Relaxed structures from a DFT study of gaseous Hf(OtBu)3; name: tris(tert-butoxo)hafnium

They can include metastable forms and fragments. An ion may have rearranged or come apart. Learned potentials proposed many of the starting structures.

The neutral form of Hf(OtBu)3 (12 C, 27 H, 1 Hf and 3 O atoms, doublet), relaxed in ωB97X-D3(BJ):
43
pbc="F F F"
Hf 0.45 -0.009 0.148
C 2.054 -2.816 -2.463
C 0.69 -2.121 -2.421
C 0.482 -1.261 -3.671
C -0.436 -3.15 -2.278
O 0.662 -1.274 -1.29
H 2.207 -3.405 -1.545
H 2.128 -3.491 -3.33
H 2.859 -2.067 -2.531
H 1.278 -0.504 -3.746
H -0.487 -0.739 -3.615
H 0.496 -1.875 -4.585
H -1.41 -2.64 -2.22
H -0.453 -3.841 -3.135
H -0.297 -3.737 -1.357
C -1.254 -2.358 2.995
C -0.458 -1.063 3.183
C -1.345 0.039 3.768
C 0.763 -1.304 4.075
O 0.001 -0.638 1.916
H -2.113 -2.182 2.329
H -0.616 -3.133 2.542
H -1.632 -2.735 3.959
H -1.728 -0.243 4.762
H -0.772 0.974 3.867
H -2.204 0.228 3.104
H 0.459 -1.64 5.079
H 1.412 -2.075 3.63
H 1.348 -0.377 4.177
C -1.327 3.648 0.04
C -0.072 3.173 -0.698
C 1.129 4.055 -0.344
C -0.305 3.157 -2.211
O 0.214 1.854 -0.28
H -2.178 2.99 -0.198
H -1.591 4.678 -0.247
H -1.161 3.619 1.128
H 2.033 3.686 -0.852
H 1.308 4.033 0.742
H 0.956 5.099 -0.65
H -1.15 2.495 -2.458
H -0.53 4.167 -2.59
H 0.591 2.781 -2.729

The cation of Hf(OtBu)3 (12 C, 27 H, 1 Hf and 3 O atoms, charge +1, singlet), relaxed in ωB97X-D3(BJ):
43
pbc="F F F"
Hf 1.441 -0.311 0.089
C -0.922 -0.969 -2.927
C -0.046 -2.043 -2.286
C -0.881 -3.089 -1.553
C 0.896 -2.682 -3.302
O 0.783 -1.382 -1.299
H -0.3 -0.194 -3.402
H -1.567 -1.413 -3.7
H -1.569 -0.495 -2.173
H -1.523 -2.612 -0.796
H -0.231 -3.824 -1.055
H -1.527 -3.626 -2.262
H 1.553 -3.418 -2.814
H 0.317 -3.202 -4.08
H 1.519 -1.917 -3.791
C 0.513 -1.627 3.95
C -0.253 -0.905 2.845
C -1.433 -1.734 2.343
C -0.689 0.492 3.28
O 0.66 -0.742 1.734
H 0.857 -2.614 3.603
H 1.386 -1.037 4.268
H -0.137 -1.778 4.825
H -2.157 -1.899 3.154
H -1.952 -1.212 1.523
H -1.091 -2.715 1.981
H -1.384 0.429 4.131
H 0.181 1.091 3.59
H -1.204 1.011 2.456
C 0.964 3.65 0.745
C 0.755 2.846 -0.535
C 1.543 3.425 -1.706
C -0.727 2.697 -0.872
O 1.267 1.513 -0.292
H 0.425 3.187 1.586
H 0.587 4.675 0.617
H 2.034 3.708 0.997
H 1.411 2.806 -2.607
H 2.615 3.478 -1.464
H 1.192 4.442 -1.933
H -1.271 2.236 -0.031
H -1.176 3.682 -1.067
H -0.86 2.074 -1.769

The anion of Hf(OtBu)3 (12 C, 27 H, 1 Hf and 3 O atoms, charge -1, singlet), relaxed in ωB97X-D3(BJ):
43
pbc="F F F"
Hf 0.207 -0.082 0.174
C 2.061 -2.703 -2.52
C 0.66 -2.077 -2.46
C 0.462 -1.115 -3.641
C -0.411 -3.178 -2.494
O 0.536 -1.364 -1.269
H 2.207 -3.373 -1.658
H 2.208 -3.279 -3.45
H 2.824 -1.91 -2.462
H 1.218 -0.315 -3.599
H -0.533 -0.646 -3.573
H 0.548 -1.637 -4.611
H -1.411 -2.723 -2.418
H -0.352 -3.772 -3.423
H -0.279 -3.852 -1.632
C -1.296 -2.374 3.232
C -0.457 -1.089 3.296
C -1.281 0.045 3.925
C 0.817 -1.333 4.12
O -0.093 -0.722 2.003
H -2.191 -2.2 2.613
H -0.71 -3.179 2.761
H -1.611 -2.705 4.237
H -1.596 -0.202 4.954
H -0.683 0.97 3.948
H -2.176 0.235 3.311
H 0.577 -1.627 5.157
H 1.417 -2.129 3.651
H 1.428 -0.417 4.138
C -1.376 3.715 -0.128
C -0.1 3.114 -0.736
C 1.12 3.964 -0.351
C -0.229 3.041 -2.265
O 0.074 1.825 -0.235
H -2.24 3.081 -0.382
H -1.558 4.74 -0.499
H -1.288 3.745 0.969
H 2.034 3.509 -0.762
H 1.222 3.994 0.746
H 1.028 4.998 -0.73
H -1.086 2.402 -2.533
H -0.372 4.041 -2.71
H 0.679 2.587 -2.693
